Relaxed structures from a DFT study of these cases:
- tetrakis(dimethylamido)hafnium adsorbed on a full inhibitor layer of 3-hexyne (bound by hexyne → C6H9* + ½ H2; 2.8 per nm²) on bare TiN(100)
- the reaction Hf(NMe2)4 → C8H23HfN4* + H* (by C-H scission, on the surface's metal atoms; Hf(NMe2)4 = tetrakis(dimethylamido)hafnium) at a full inhibitor layer of 3-hexyne (bound by hexyne → C6H9* + ½ H2; 2.8 per nm²) on bare TiN(100)
- tetrakis(dimethylamido)hafnium adsorbed on a full inhibitor layer of 3-hexyne (bound by hexyne → C6H9* + ½ H2; 2.8 per nm²), less one molecule per cell, on bare TiN(100)

They can include metastable forms and reference structures, such as a clean host or a free molecule. Learned potentials proposed many of the starting structures, and made any amorphous part.

A slab (C38H69HfN84Ti80), relaxed in r2SCAN+rVV10 with the first 80 atoms held:
272
Lattice="13.3585 0 0 0 13.3585 0 0 0 30" pbc="T T F"
N 0 0 6
N 6.679 0 6
Ti 4.676 0.668 6
Ti 11.355 0.668 6
N 2.672 1.336 6
N 9.351 1.336 6
Ti 0.668 2.004 6
Ti 7.347 2.004 6
N 5.343 2.672 6
N 12.023 2.672 6
Ti 3.34 3.34 6
Ti 10.019 3.34 6
N 1.336 4.008 6
N 8.015 4.008 6
Ti 6.011 4.676 6
Ti 12.691 4.676 6
N 4.008 5.343 6
N 10.687 5.343 6
Ti 2.004 6.011 6
Ti 8.683 6.011 6
N 0 6.679 6
N 6.679 6.679 6
Ti 4.676 7.347 6
Ti 11.355 7.347 6
N 2.672 8.015 6
N 9.351 8.015 6
Ti 0.668 8.683 6
Ti 7.347 8.683 6
N 5.343 9.351 6
N 12.023 9.351 6
Ti 3.34 10.019 6
Ti 10.019 10.019 6
N 1.336 10.687 6
N 8.015 10.687 6
Ti 6.011 11.355 6
Ti 12.691 11.355 6
N 4.008 12.023 6
N 10.687 12.023 6
Ti 2.004 12.691 6
Ti 8.683 12.691 6
Ti 0 0 8.112
Ti 6.679 0 8.112
N 4.676 0.668 8.112
N 11.355 0.668 8.112
Ti 2.672 1.336 8.112
Ti 9.351 1.336 8.112
N 0.668 2.004 8.112
N 7.347 2.004 8.112
Ti 5.343 2.672 8.112
Ti 12.023 2.672 8.112
N 3.34 3.34 8.112
N 10.019 3.34 8.112
Ti 1.336 4.008 8.112
Ti 8.015 4.008 8.112
N 6.011 4.676 8.112
N 12.691 4.676 8.112
Ti 4.008 5.343 8.112
Ti 10.687 5.343 8.112
N 2.004 6.011 8.112
N 8.683 6.011 8.112
Ti 0 6.679 8.112
Ti 6.679 6.679 8.112
N 4.676 7.347 8.112
N 11.355 7.347 8.112
Ti 2.672 8.015 8.112
Ti 9.351 8.015 8.112
N 0.668 8.683 8.112
N 7.347 8.683 8.112
Ti 5.343 9.351 8.112
Ti 12.023 9.351 8.112
N 3.34 10.019 8.112
N 10.019 10.019 8.112
Ti 1.336 10.687 8.112
Ti 8.015 10.687 8.112
N 6.011 11.355 8.112
N 12.691 11.355 8.112
Ti 4.008 12.023 8.112
Ti 10.687 12.023 8.112
N 2.004 12.691 8.112
N 8.683 12.691 8.112
N 13.351 0.003 10.24
Ti 4.703 0.659 10.218
Ti 11.333 0.694 10.242
N 2.675 1.334 10.234
Ti 0.649 2.007 10.217
Ti 7.369 1.983 10.228
N 5.352 2.675 10.237
Ti 10.046 3.342 10.243
Ti 3.348 3.361 10.218
N 1.333 4.016 10.239
N 8.016 4.008 10.243
Ti 5.989 4.706 10.221
Ti 12.664 4.669 10.219
N 4.003 5.352 10.25
Ti 2.031 6.026 10.246
N 0.006 6.682 10.239
Ti 11.349 7.323 10.237
N 9.344 8.014 10.244
Ti 0.689 8.71 10.21
Ti 7.317 8.671 10.242
N 12.017 9.349 10.235
Ti 3.346 10 10.246
Ti 9.989 10.021 10.229
N 1.346 10.69 10.243
N 8.013 10.678 10.249
Ti 6.034 11.345 10.245
Ti 12.713 11.354 10.224
N 4.014 12.017 10.244
N 10.685 12.027 10.244
Ti 1.997 12.665 10.218
Ti 8.659 12.697 10.231
N 6.678 13.355 10.245
N 9.353 1.336 10.256
N 12.027 2.67 10.253
N 10.681 5.34 10.26
Ti 8.692 6.017 10.251
N 6.678 6.678 10.262
Ti 4.675 7.353 10.263
N 2.672 8.017 10.261
N 5.339 9.352 10.26
Ti 0.001 0 12.229
Ti 2.675 1.335 12.209
Ti 5.345 2.669 12.223
Ti 1.337 4.008 12.224
Ti 8.02 4.018 12.226
Ti 13.348 6.683 12.239
Ti 12.024 9.362 12.214
Ti 4.012 12.024 12.235
Ti 10.691 12.028 12.23
N 0.693 1.996 12.331
N 7.34 2.031 12.318
N 9.999 3.321 12.336
N 6.022 4.65 12.301
N 12.714 4.696 12.297
Ti 9.358 8 12.252
N 0.63 8.692 12.266
N 7.352 8.657 12.308
N 3.359 10.029 12.328
N 10.033 10.019 12.335
Ti 8.01 10.675 12.339
N 6.006 11.378 12.321
N 8.694 12.668 12.321
Ti 6.678 0.008 12.389
N 4.665 0.673 12.354
N 11.364 0.663 12.378
Ti 9.331 1.324 12.378
Ti 12.044 2.679 12.369
N 3.333 3.321 12.358
Ti 3.989 5.328 12.4
Ti 10.709 5.318 12.417
N 1.992 6.007 12.362
N 8.685 6.001 12.382
Ti 6.635 6.659 12.38
N 4.658 7.372 12.371
N 11.358 7.354 12.395
Ti 2.642 8.034 12.355
Ti 1.335 10.718 12.398
N 12.683 11.361 12.381
N 2.009 12.709 12.36
Ti 5.339 9.367 12.468
H 0.741 6.26 14.599
H 13.155 7.783 14.629
H 8.731 8.178 14.558
C 1.553 10.665 14.634
C 6.693 0.137 14.652
C 12.533 2.851 14.709
C 10.789 4.817 14.732
C 4.101 5.196 14.651
H 10.131 9.285 14.735
C 5.656 9.595 14.696
C 7.852 0.611 14.837
C 9.147 1.045 14.811
C 11.673 3.747 14.808
H 9.759 4.462 14.756
C 5.192 5.816 14.831
C 6.443 6.348 14.833
C 1.924 8.084 14.778
C 1.799 9.429 14.822
C 6.862 10.019 14.79
C 8.185 10.25 14.802
H 10.19 12.492 14.829
H 4.363 1.58 14.913
H 7.535 4.476 14.89
H 13.223 0.875 15.018
H 9.31 2.102 15.034
C 0.679 7.27 15.03
H 2.881 7.615 14.998
H 8.541 11.252 15.034
H 4.853 12.46 14.985
H 11.219 0.541 15.105
H 1.093 2.092 15.12
H 8.526 5.93 15.144
H 6.53 7.41 15.064
C 9.111 9.081 15.062
H 1.952 12.69 15.115
H 2.923 3.533 15.168
C 10.241 0.117 15.315
H 10.699 6.925 15.306
C 0.051 1.887 15.399
C 7.563 5.474 15.352
H 2.151 5.061 15.485
C 5.5 13.185 15.497
C 3.114 4.543 15.554
C 1.421 11.835 15.554
H 0.364 12.137 15.572
C 11.035 5.966 15.708
C 4.7 1.086 15.83
H 4.539 8.186 15.811
H 12.093 6.058 15.936
C 4.837 9.235 15.907
H 3.901 9.796 15.881
H 0.477 7.139 16.099
H 9.15 8.811 16.121
H 12.623 10.339 16.33
H 3.819 0.845 16.432
H 5.316 1.797 16.383
H 7.493 5.31 16.434
H 5.816 12.695 16.424
H 10.169 13.288 16.393
H 10.516 5.807 16.66
H 11.722 8.861 16.682
H 10.89 10.422 16.716
C 13.262 1.902 16.918
C 3.564 4.467 17.01
C 11.834 9.916 16.97
H 2.979 11.347 16.98
C 1.914 11.588 16.977
H 4.529 3.964 17.082
H 12.246 1.633 17.21
C 5.545 9.427 17.242
H 0.115 2.899 17.308
H 6.443 8.805 17.3
H 0.597 1.196 17.382
H 0.723 5.369 17.406
H 3.677 5.469 17.43
H 5.856 10.466 17.379
H 1.377 10.753 17.435
H 2.143 7.446 17.508
H 2.842 3.92 17.622
H 1.77 12.471 17.604
H 8.753 7.177 17.938
H 4.89 9.154 18.074
H 9.235 8.843 18.323
H 12.853 12.022 18.278
C 0.355 5.631 18.411
N 12.128 10.036 18.385
H 12.694 5.244 18.49
C 1.725 7.597 18.514
N 0.385 7.057 18.644
C 9.137 7.836 18.735
H 1.728 8.677 18.7
H 11.139 11.877 18.684
C 12.125 11.409 18.83
H 0.986 5.084 19.13
H 10.027 5.287 19.198
H 2.422 7.134 19.231
N 10.404 7.379 19.252
Hf 12.235 8.253 19.356
H 8.367 7.871 19.521
C 10.302 6.088 19.902
H 12.373 11.464 19.891
H 11.258 5.804 20.36
H 9.551 6.096 20.706
H 1.332 8.362 21.252
N 12.616 8.689 21.303
H 10.591 9.062 21.72
C 0.548 8.647 21.957
C 11.559 9.046 22.228
H 0.818 9.624 22.384
H 11.724 10.042 22.666
H 0.561 7.919 22.782
H 11.489 8.332 23.062

A slab (C38H69HfN84Ti80), relaxed in r2SCAN+rVV10 with the first 80 atoms held:
272
Lattice="13.3585 0 0 0 13.3585 0 0 0 30" pbc="T T F"
N 0 0 6
N 6.679 0 6
Ti 4.676 0.668 6
Ti 11.355 0.668 6
N 2.672 1.336 6
N 9.351 1.336 6
Ti 0.668 2.004 6
Ti 7.347 2.004 6
N 5.343 2.672 6
N 12.023 2.672 6
Ti 3.34 3.34 6
Ti 10.019 3.34 6
N 1.336 4.008 6
N 8.015 4.008 6
Ti 6.011 4.676 6
Ti 12.691 4.676 6
N 4.008 5.343 6
N 10.687 5.343 6
Ti 2.004 6.011 6
Ti 8.683 6.011 6
N 0 6.679 6
N 6.679 6.679 6
Ti 4.676 7.347 6
Ti 11.355 7.347 6
N 2.672 8.015 6
N 9.351 8.015 6
Ti 0.668 8.683 6
Ti 7.347 8.683 6
N 5.343 9.351 6
N 12.023 9.351 6
Ti 3.34 10.019 6
Ti 10.019 10.019 6
N 1.336 10.687 6
N 8.015 10.687 6
Ti 6.011 11.355 6
Ti 12.691 11.355 6
N 4.008 12.023 6
N 10.687 12.023 6
Ti 2.004 12.691 6
Ti 8.683 12.691 6
Ti 0 0 8.112
Ti 6.679 0 8.112
N 4.676 0.668 8.112
N 11.355 0.668 8.112
Ti 2.672 1.336 8.112
Ti 9.351 1.336 8.112
N 0.668 2.004 8.112
N 7.347 2.004 8.112
Ti 5.343 2.672 8.112
Ti 12.023 2.672 8.112
N 3.34 3.34 8.112
N 10.019 3.34 8.112
Ti 1.336 4.008 8.112
Ti 8.015 4.008 8.112
N 6.011 4.676 8.112
N 12.691 4.676 8.112
Ti 4.008 5.343 8.112
Ti 10.687 5.343 8.112
N 2.004 6.011 8.112
N 8.683 6.011 8.112
Ti 0 6.679 8.112
Ti 6.679 6.679 8.112
N 4.676 7.347 8.112
N 11.355 7.347 8.112
Ti 2.672 8.015 8.112
Ti 9.351 8.015 8.112
N 0.668 8.683 8.112
N 7.347 8.683 8.112
Ti 5.343 9.351 8.112
Ti 12.023 9.351 8.112
N 3.34 10.019 8.112
N 10.019 10.019 8.112
Ti 1.336 10.687 8.112
Ti 8.015 10.687 8.112
N 6.011 11.355 8.112
N 12.691 11.355 8.112
Ti 4.008 12.023 8.112
Ti 10.687 12.023 8.112
N 2.004 12.691 8.112
N 8.683 12.691 8.112
N 13.351 0.003 10.239
Ti 4.702 0.658 10.219
Ti 11.333 0.692 10.243
N 2.675 1.334 10.235
Ti 0.649 2.006 10.218
Ti 7.368 1.982 10.227
N 5.351 2.675 10.237
Ti 10.046 3.342 10.243
Ti 3.347 3.361 10.216
N 1.333 4.016 10.238
N 8.017 4.008 10.242
Ti 5.991 4.707 10.219
Ti 12.664 4.669 10.22
N 4.003 5.353 10.247
Ti 2.03 6.028 10.244
Ti 8.692 6.016 10.248
N 0.006 6.681 10.239
Ti 11.351 7.322 10.236
N 9.345 8.014 10.245
Ti 0.688 8.71 10.21
Ti 7.317 8.671 10.243
N 12.016 9.349 10.236
Ti 3.346 10 10.247
Ti 9.989 10.023 10.229
N 1.346 10.69 10.244
N 8.013 10.678 10.249
Ti 6.034 11.347 10.247
Ti 12.713 11.354 10.224
N 4.014 12.017 10.246
N 10.684 12.027 10.244
Ti 1.996 12.665 10.219
Ti 8.656 12.696 10.233
N 6.677 13.355 10.245
N 9.352 1.336 10.256
N 12.026 2.669 10.252
N 10.682 5.34 10.259
N 6.679 6.678 10.261
Ti 4.676 7.355 10.261
N 2.672 8.017 10.261
N 5.339 9.353 10.26
Ti 0.001 0.001 12.229
Ti 2.675 1.338 12.211
Ti 5.344 2.671 12.223
Ti 1.339 4.008 12.222
Ti 8.02 4.018 12.225
Ti 13.35 6.682 12.241
Ti 9.358 8 12.249
Ti 12.023 9.36 12.215
Ti 4.01 12.022 12.238
Ti 10.69 12.028 12.231
N 0.691 1.998 12.332
N 7.339 2.033 12.315
N 9.998 3.32 12.332
N 6.022 4.65 12.298
N 12.716 4.695 12.299
N 0.631 8.691 12.268
N 7.355 8.655 12.314
N 3.358 10.029 12.332
N 10.032 10.017 12.338
Ti 8.009 10.676 12.341
N 6.006 11.379 12.327
N 8.692 12.669 12.324
Ti 6.673 0.01 12.397
N 4.662 0.677 12.36
N 11.363 0.664 12.378
Ti 9.329 1.324 12.372
Ti 12.04 2.679 12.361
N 3.332 3.324 12.356
Ti 3.996 5.331 12.385
Ti 10.71 5.321 12.421
N 1.993 6.006 12.356
N 8.686 6.001 12.381
Ti 6.64 6.658 12.384
N 4.66 7.371 12.366
N 11.358 7.353 12.395
Ti 2.642 8.035 12.356
Ti 1.331 10.714 12.402
N 12.681 11.361 12.38
N 2.008 12.709 12.363
Ti 5.341 9.36 12.464
C 6.69 0.198 14.648
C 4.074 5.212 14.642
H 13.215 7.625 14.556
H 8.832 8.249 14.649
C 1.524 10.647 14.642
C 12.517 2.821 14.722
H 9.759 4.452 14.748
C 10.789 4.805 14.713
H 0.902 6.174 14.7
C 5.66 9.564 14.694
C 7.859 0.652 14.836
C 9.162 1.048 14.82
C 11.666 3.723 14.797
H 7.513 4.438 14.835
C 5.172 5.812 14.824
C 6.436 6.324 14.812
C 1.956 8.073 14.773
C 1.787 9.414 14.821
H 10.166 9.432 14.8
C 6.86 10.004 14.788
C 8.17 10.297 14.81
H 10.142 12.464 14.806
H 13.184 0.829 14.948
H 2.133 4.353 14.931
H 9.365 2.1 15.032
C 0.751 7.204 15.039
H 2.932 7.644 14.987
H 8.464 11.322 15.021
H 4.645 0.403 15.145
H 11.22 0.473 15.091
H 1.069 2.026 15.105
H 6.545 7.379 15.065
C 9.153 9.19 15.125
H 1.776 12.703 15.102
H 3.855 2.555 15.246
H 8.507 5.877 15.15
C 10.229 0.081 15.303
C 7.538 5.422 15.327
H 10.646 6.893 15.339
C 0.024 1.822 15.371
H 5.297 12.161 15.388
C 3.052 4.55 15.5
C 5.527 13.226 15.521
C 1.377 11.801 15.581
C 11.045 5.941 15.701
H 0.304 11.999 15.722
H 3.881 9.737 15.847
H 12.11 6.074 15.868
H 4.593 8.157 15.86
C 4.84 9.223 15.91
C 3.578 3.23 16.061
H 0.495 7.157 16.104
H 9.189 8.968 16.195
H 2.761 5.211 16.324
H 7.448 5.222 16.402
H 10.157 13.241 16.379
H 12.89 10.038 16.606
H 2.824 2.734 16.679
H 4.468 3.4 16.669
H 10.59 5.744 16.678
H 11.794 8.669 16.803
H 3.134 11.498 16.81
C 13.227 1.773 16.889
H 11.153 10.314 16.88
C 2.055 11.597 16.934
C 5.744 0.183 16.997
H 5.963 1.244 17.134
H 12.193 1.56 17.165
H 0.684 5.149 17.222
C 5.518 9.514 17.243
C 12.011 9.685 17.164
H 0.511 1.002 17.319
H 0.141 2.734 17.328
H 6.446 8.943 17.341
H 5.773 10.572 17.334
H 1.69 10.689 17.421
H 6.591 12.974 17.388
H 2.164 7.183 17.503
H 1.872 12.442 17.602
H 4.86 13.293 17.59
H 8.798 6.951 17.785
H 4.866 9.247 18.079
C 0.366 5.327 18.263
H 12.712 4.926 18.355
H 9.27 8.559 18.372
C 1.742 7.276 18.516
N 0.401 6.73 18.608
N 12.214 9.692 18.601
C 9.148 7.514 18.665
H 13.168 11.581 18.674
H 1.743 8.343 18.759
H 1.028 4.726 18.908
H 10.016 4.918 18.893
H 11.422 11.617 18.95
C 12.335 11.028 19.133
H 2.438 6.772 19.205
N 10.389 6.994 19.188
H 8.344 7.47 19.416
Hf 12.223 7.835 19.416
C 10.257 5.641 19.689
H 11.192 5.305 20.158
H 12.504 10.992 20.21
H 9.471 5.566 20.454
H 1.281 8.13 21.212
N 12.546 8.073 21.406
H 10.525 8.023 21.968
C 0.511 8.165 21.987
C 11.514 8.112 22.422
H 0.643 9.104 22.546
H 0.709 7.339 22.686
H 11.542 9.053 22.99
H 11.629 7.293 23.149

A slab (C38H69HfN84Ti80), relaxed in r2SCAN+rVV10 with the first 80 atoms held:
272
Lattice="13.3585 0 0 0 13.3585 0 0 0 30" pbc="T T F"
N 0 0 6
N 6.679 0 6
Ti 4.676 0.668 6
Ti 11.355 0.668 6
N 2.672 1.336 6
N 9.351 1.336 6
Ti 0.668 2.004 6
Ti 7.347 2.004 6
N 5.343 2.672 6
N 12.023 2.672 6
Ti 3.34 3.34 6
Ti 10.019 3.34 6
N 1.336 4.008 6
N 8.015 4.008 6
Ti 6.011 4.676 6
Ti 12.691 4.676 6
N 4.008 5.343 6
N 10.687 5.343 6
Ti 2.004 6.011 6
Ti 8.683 6.011 6
N 0 6.679 6
N 6.679 6.679 6
Ti 4.676 7.347 6
Ti 11.355 7.347 6
N 2.672 8.015 6
N 9.351 8.015 6
Ti 0.668 8.683 6
Ti 7.347 8.683 6
N 5.343 9.351 6
N 12.023 9.351 6
Ti 3.34 10.019 6
Ti 10.019 10.019 6
N 1.336 10.687 6
N 8.015 10.687 6
Ti 6.011 11.355 6
Ti 12.691 11.355 6
N 4.008 12.023 6
N 10.687 12.023 6
Ti 2.004 12.691 6
Ti 8.683 12.691 6
Ti 0 0 8.112
Ti 6.679 0 8.112
N 4.676 0.668 8.112
N 11.355 0.668 8.112
Ti 2.672 1.336 8.112
Ti 9.351 1.336 8.112
N 0.668 2.004 8.112
N 7.347 2.004 8.112
Ti 5.343 2.672 8.112
Ti 12.023 2.672 8.112
N 3.34 3.34 8.112
N 10.019 3.34 8.112
Ti 1.336 4.008 8.112
Ti 8.015 4.008 8.112
N 6.011 4.676 8.112
N 12.691 4.676 8.112
Ti 4.008 5.343 8.112
Ti 10.687 5.343 8.112
N 2.004 6.011 8.112
N 8.683 6.011 8.112
Ti 0 6.679 8.112
Ti 6.679 6.679 8.112
N 4.676 7.347 8.112
N 11.355 7.347 8.112
Ti 2.672 8.015 8.112
Ti 9.351 8.015 8.112
N 0.668 8.683 8.112
N 7.347 8.683 8.112
Ti 5.343 9.351 8.112
Ti 12.023 9.351 8.112
N 3.34 10.019 8.112
N 10.019 10.019 8.112
Ti 1.336 10.687 8.112
Ti 8.015 10.687 8.112
N 6.011 11.355 8.112
N 12.691 11.355 8.112
Ti 4.008 12.023 8.112
Ti 10.687 12.023 8.112
N 2.004 12.691 8.112
N 8.683 12.691 8.112
Ti 4.702 0.658 10.215
Ti 11.337 0.691 10.244
N 2.673 1.333 10.231
Ti 0.649 2.01 10.215
Ti 7.369 1.985 10.221
N 5.351 2.676 10.234
N 12.026 2.669 10.249
Ti 10.045 3.334 10.235
Ti 3.346 3.36 10.215
N 1.333 4.018 10.237
N 8.016 4.01 10.238
Ti 5.988 4.709 10.219
Ti 12.661 4.67 10.22
N 4.004 5.353 10.248
Ti 2.034 6.03 10.244
Ti 8.694 6.015 10.247
N 0.006 6.683 10.242
Ti 11.36 7.354 10.24
Ti 0.658 8.719 10.228
Ti 7.319 8.679 10.248
N 12.016 9.348 10.231
Ti 3.348 9.995 10.244
Ti 10.019 10.012 10.24
N 1.346 10.688 10.249
Ti 6.031 11.346 10.242
Ti 12.7 11.326 10.231
N 4.011 12.016 10.241
Ti 1.994 12.664 10.218
Ti 8.659 12.692 10.238
N 6.678 13.355 10.244
N 13.349 13.354 10.241
N 9.352 1.333 10.253
N 10.683 5.346 10.257
N 6.682 6.68 10.261
Ti 4.683 7.353 10.259
N 2.667 8.018 10.26
N 9.345 8.015 10.252
N 5.341 9.352 10.259
N 8.02 10.678 10.252
N 10.685 12.026 10.251
Ti 0.004 0.001 12.225
Ti 2.674 1.336 12.206
Ti 5.344 2.671 12.217
Ti 1.338 4.007 12.22
Ti 8.018 4.021 12.217
Ti 13.352 6.683 12.24
Ti 4.012 12.024 12.228
Ti 10.688 12.028 12.24
N 4.661 0.675 12.349
N 0.692 1.997 12.333
N 7.336 2.035 12.3
N 9.997 3.324 12.323
N 6.023 4.65 12.303
N 12.715 4.694 12.3
Ti 2.655 8.03 12.349
Ti 9.356 7.999 12.252
N 0.641 8.686 12.281
N 7.356 8.66 12.329
N 3.363 10.026 12.317
N 10.021 10.017 12.336
Ti 8.002 10.681 12.343
N 6.005 11.382 12.318
N 8.692 12.675 12.34
Ti 6.672 0.012 12.381
N 11.361 0.663 12.382
Ti 9.321 1.331 12.364
Ti 12.044 2.676 12.36
N 3.333 3.321 12.356
Ti 3.996 5.324 12.391
Ti 10.707 5.313 12.403
N 1.998 6.005 12.354
N 8.685 6.001 12.384
Ti 6.641 6.661 12.381
N 11.352 7.33 12.367
N 4.662 7.372 12.365
Ti 12.019 9.363 12.41
Ti 1.343 10.712 12.402
N 12.692 11.371 12.383
N 2.009 12.71 12.357
Ti 5.343 9.366 12.466
H 11.987 9.272 14.179
H 0.86 6.279 14.499
C 4.093 5.208 14.649
C 1.701 10.677 14.636
C 6.64 0.222 14.652
C 12.498 2.841 14.706
C 10.772 4.82 14.721
C 5.642 9.631 14.7
C 7.774 0.753 14.83
C 9.054 1.226 14.8
C 11.644 3.744 14.807
H 9.735 4.491 14.765
C 5.179 5.833 14.835
C 6.425 6.381 14.829
H 13.272 7.764 14.833
C 2.026 8.087 14.789
C 1.882 9.431 14.831
C 6.828 10.113 14.794
C 8.135 10.407 14.843
H 4.256 1.582 14.859
H 3.013 7.653 14.941
H 8.76 8.347 14.855
H 10.121 9.502 14.883
H 11.127 0.698 15.014
H 13.161 0.86 15.004
H 9.192 2.295 14.971
H 7.54 4.528 14.965
H 6.5 7.452 15.017
H 8.431 11.443 14.997
H 4.842 12.496 15.033
H 10.036 12.673 14.957
H 1.043 2.061 15.15
H 2.056 4.79 15.119
C 0.829 7.217 15.072
H 2.514 12.561 15.122
H 8.513 6 15.156
H 10.679 6.94 15.222
C 9.105 9.317 15.24
C 10.154 0.336 15.335
C 13.352 1.865 15.405
C 7.555 5.543 15.386
H 0.812 12.446 15.388
H 3.178 3.514 15.481
C 3.055 4.603 15.529
H 12.724 10.71 15.487
C 1.744 11.883 15.515
C 5.461 13.264 15.512
C 11.056 6.002 15.637
C 4.619 1.149 15.797
H 12.127 6.118 15.783
H 4.622 8.227 15.912
C 4.846 9.298 15.934
H 3.875 9.789 15.876
H 0.77 6.903 16.122
H 11.733 12.132 16.233
H 5.21 1.913 16.306
H 9.141 9.199 16.335
C 12.075 11.106 16.263
H 10.15 0.266 16.43
H 3.753 0.905 16.418
H 11.793 8.432 16.38
H 7.489 5.425 16.475
H 5.795 12.825 16.459
H 10.603 5.863 16.628
C 13.172 1.855 16.921
C 3.118 5.067 16.981
H 2.992 6.151 17.042
C 1.989 11.627 16.999
H 12.141 1.611 17.184
H 13.254 8.956 17.237
N 11.661 10.344 17.243
H 2.959 11.155 17.162
H 8.068 13.144 17.243
H 0.04 2.84 17.335
C 12.16 8.969 17.257
H 6.511 9.153 17.314
C 5.529 9.632 17.253
H 0.477 1.122 17.388
H 4.089 4.821 17.416
H 5.684 10.709 17.356
H 1.223 10.966 17.412
H 2.339 4.594 17.584
H 7.929 11.43 17.623
H 1.97 12.561 17.568
H 9.681 7.539 18.116
H 4.929 9.292 18.102
C 8.127 12.415 18.063
H 11.827 8.453 18.165
H 7.933 7.632 18.336
H 9.713 1.171 18.494
N 9.43 12.449 18.712
C 8.899 7.8 18.832
H 7.313 12.635 18.771
Hf 10.347 10.66 18.888
C 9.718 0.393 19.271
N 9.037 9.17 19.277
H 12.639 12.238 19.268
H 8.962 7.096 19.675
H 6.98 9.464 19.719
H 10.699 0.402 19.751
H 8.97 0.683 20.023
C 7.968 9.554 20.188
C 12.722 11.733 20.239
H 0.35 11.247 20.262
N 11.649 10.771 20.42
H 8.086 10.597 20.509
H 12.71 12.51 21.016
H 7.972 8.932 21.094
C 11.737 10.072 21.681
H 10.916 9.36 21.776
H 12.682 9.517 21.767
H 11.69 10.767 22.532
